Relaxed structures from a DFT study of these cases:
- solid Ti(C11H21Si2)(C5H4SiMe3)Cl2 (C11H21Si2 has SMILES C[Si](C)(C)c1cc[c-]([Si](C)(C)C)c1, C5H4SiMe3 has SMILES C[Si](C)(C)c1cc[cH-]c1); molecular crystal, 4 formula units per primitive cell
- gaseous Ti(C11H21Si2)(C5H4SiMe3)Cl2 (C11H21Si2 has SMILES C[Si](C)(C)c1cc[c-]([Si](C)(C)C)c1, C5H4SiMe3 has SMILES C[Si](C)(C)c1cc[cH-]c1); 4 formula units per primitive cell

They can include metastable forms, forms that only their symmetry keeps from distorting, and reference structures, such as a clean host or a free molecule. Many lattices were held, and may come from another functional.

The crystal (TiSi3C19H34Cl2), relaxed in rev-vdW-DF2 with the lattice free:
{"group": "P2_1/c", "cell": {"a": 10.194, "b": 18.44, "c": 13.201, "beta": 105.58}, "sites": [["C", "4e", 0.0044, 0.1835, 0.2189], ["C", "4e", 0.0283, 0.6628, 0.865], ["C", "4e", 0.0439, 0.1533, 0.4863], ["C", "4e", 0.0447, 0.1232, 0.1684], ["C", "4e", 0.0805, 0.1363, 0.5965], ["C", "4e", 0.0813, 0.6901, 0.0395], ["C", "4e", 0.1238, 0.2248, 0.2662], ["C", "4e", 0.1279, 0.6983, 0.9469], ["C", "4e", 0.14, 0.503, 0.2155], ["C", "4e", 0.1882, 0.126, 0.1816], ["C", "4e", 0.2337, 0.0224, 0.0077], ["C", "4e", 0.2351, 0.1894, 0.2431], ["C", "4e", 0.2884, 0.525, 0.7394], ["C", "4e", 0.3116, 0.0426, 0.5655], ["C", "4e", 0.3269, 0.7299, 0.8106], ["C", "4e", 0.3405, 0.6782, 0.509], ["C", "4e", 0.3493, 0.121, 0.7789], ["C", "4e", 0.4206, 0.6612, 0.0324], ["C", "4e", 0.4779, 0.0852, 0.1738], ["Cl", "4e", 0.0127, 0.6555, 0.5625], ["Cl", "4e", 0.2909, 0.2478, 0.0424], ["H", "4e", 0.024, 0.5823, 0.376], ["H", "4e", 0.0347, 0.6572, 0.7841], ["H", "4e", 0.068, 0.5309, 0.1496], ["H", "4e", 0.0826, 0.0164, 0.77], ["H", "4e", 0.0984, 0.6958, 0.2775], ["H", "4e", 0.1056, 0.1417, 0.4325], ["H", "4e", 0.1283, 0.2272, 0.8148], ["H", "4e", 0.1296, 0.0004, 0.9916], ["H", "4e", 0.1332, 0.7116, 0.1165], ["H", "4e", 0.1836, 0.5462, 0.7234], ["H", "4e", 0.2151, 0.5432, 0.2577], ["H", "4e", 0.2319, 0.068, 0.9537], ["H", "4e", 0.2413, 0.0099, 0.5042], ["H", "4e", 0.2625, 0.6894, 0.7589], ["H", "4e", 0.2761, 0.6366, 0.4597], ["H", "4e", 0.3, 0.1441, 0.8364], ["H", "4e", 0.3008, 0.5204, 0.4914], ["H", "4e", 0.3055, 0.7163, 0.2731], ["H", "4e", 0.3205, 0.6764, 0.587], ["H", "4e", 0.3208, 0.5073, 0.8223], ["H", "4e", 0.3401, 0.2083, 0.2668], ["H", "4e", 0.3476, 0.0886, 0.527], ["H", "4e", 0.3548, 0.5702, 0.7295], ["H", "4e", 0.4003, 0.0085, 0.6023], ["H", "4e", 0.4004, 0.6588, 0.1103], ["H", "4e", 0.4033, 0.165, 0.7506], ["H", "4e", 0.4044, 0.6065, 0.9975], ["H", "4e", 0.426, 0.0816, 0.8213], ["H", "4e", 0.4342, 0.7174, 0.8153], ["H", "4e", 0.4481, 0.6637, 0.5185], ["H", "4e", 0.4623, 0.547, 0.3603], ["H", "4e", 0.4718, 0.1762, 0.4566], ["H", "4e", 0.4721, 0.5895, 0.2414], ["H", "4e", 0.4814, 0.1386, 0.1375], ["Si", "4e", 0.2247, 0.075, 0.666], ["Si", "4e", 0.2974, 0.0523, 0.148], ["Si", "4e", 0.3044, 0.7296, 0.9479], ["Ti", "4e", 0.0801, 0.2337, 0.0815]]}

A free molecule (19 C, 2 Cl, 34 H, 3 Si and 1 Ti atoms), relaxed in rev-vdW-DF2:
59
pbc="F F F"
H -0.744 1.088 -4.199
H -1.432 2.653 -3.717
H -2.168 1.74 -5.063
H -4.004 -1.467 -2.943
H -2.392 -1.558 -3.706
H -3.759 -0.833 -4.587
H -5.131 1.295 -2.019
H -4.902 1.973 -3.651
H -4.172 2.777 -2.243
H 1.473 -3.51 2.919
H 3.148 -3.507 2.32
H 2.133 -4.96 2.128
H -0.587 -3.539 -0.85
H -0.923 -3.572 0.906
H -0.183 -4.979 0.118
H 2.659 -4.906 -1.01
H 3.705 -3.486 -0.773
H 2.336 -3.406 -1.916
H 1.4 0.913 4.543
H -0.238 1.351 4.007
H 0.766 2.545 4.849
H -0.549 3.536 1.727
H 0.876 4.055 0.806
H 0.627 4.641 2.475
H 3.321 3.747 3.502
H 3.75 3.274 1.842
H 3.924 2.102 3.169
H -1.437 -1.392 1.531
H -1.282 1.275 1.988
H -2.122 -1.745 -1.033
H -1.902 2.537 -0.298
H 2.948 -0.866 -1.252
H 2.957 1.632 -0.334
H 0.584 -0.773 2.399
Cl 0.347 -1.095 -2.403
Cl 0.593 2.291 -1.564
C -1.684 1.645 -4.076
C -3.292 -0.934 -3.594
C -4.408 1.794 -2.682
C 2.127 -3.858 2.103
C -0.208 -3.876 0.126
C 2.665 -3.807 -0.944
C 0.793 1.725 4.113
C 0.524 3.769 1.809
C 3.294 2.916 2.778
C -1.62 -0.604 0.806
C -1.543 0.801 1.046
C -2.005 -0.785 -0.538
C -1.894 1.459 -0.155
C 2.46 -0.527 -0.342
C 2.462 0.79 0.141
C 1.193 -0.472 1.548
C -2.167 0.489 -1.166
C 1.651 -1.345 0.52
C 1.646 0.865 1.318
Si -2.849 0.758 -2.907
Si 1.53 -3.225 0.432
Si 1.528 2.335 2.49
Ti 0.179 0.259 -0.495

A free molecule (19 C, 2 Cl, 34 H, 3 Si and 1 Ti atoms), relaxed in rev-vdW-DF2:
59
pbc="F F F"
H -3.414 0.722 -3.914
H -5.053 0.684 -3.225
H -3.85 -0.526 -2.713
H -4.211 2.031 0.761
H -4.376 0.324 0.295
H -5.553 1.531 -0.304
H -4.704 3.702 -2.324
H -3.064 3.69 -3.021
H -3.308 4.149 -1.319
H 4.023 1.363 4.192
H 4.192 0.797 2.514
H 3.795 -0.361 3.804
H 0.505 2.952 2.312
H 2.19 2.987 1.707
H 1.842 3.435 3.386
H 1.153 1.403 5.526
H 0.968 -0.323 5.136
H -0.26 0.85 4.588
H 4.162 -2.161 -1.159
H 3.371 -1.065 -2.315
H 3.817 -2.705 -2.817
H -0.49 -2.949 -2.505
H 0.804 -3.543 -3.582
H 0.54 -1.797 -3.391
H 2.348 -5.202 -1.643
H 0.983 -4.987 -0.524
H 2.639 -4.63 0.021
H 1.506 2.127 -0.252
H 1.431 0.164 -2.118
H -1.007 2.947 0.181
H -1.143 -0.239 -2.777
H -0.377 -1.429 3.027
H -0.378 -3.125 0.973
H 2.586 -0.047 0.156
Cl -1.693 0.903 1.974
Cl -2.193 -1.595 -0.423
C -3.987 0.53 -2.992
C -4.491 1.357 -0.063
C -3.648 3.467 -2.114
C 3.615 0.664 3.443
C 1.554 2.747 2.574
C 0.818 0.698 4.749
C 3.425 -2.112 -1.975
C 0.536 -2.758 -2.855
C 1.952 -4.565 -0.837
C 0.616 1.735 -0.736
C 0.574 0.7 -1.718
C -0.71 2.177 -0.527
C -0.776 0.509 -2.079
C 0.273 -1.367 2.157
C 0.269 -2.257 1.072
C 1.799 -0.626 0.639
C -1.6 1.413 -1.337
C 1.226 -0.321 1.905
C 1.199 -1.801 0.081
Si -3.454 1.665 -1.593
Si 1.778 0.974 3.161
Si 1.756 -2.789 -1.424
Ti -0.503 -0.115 0.237
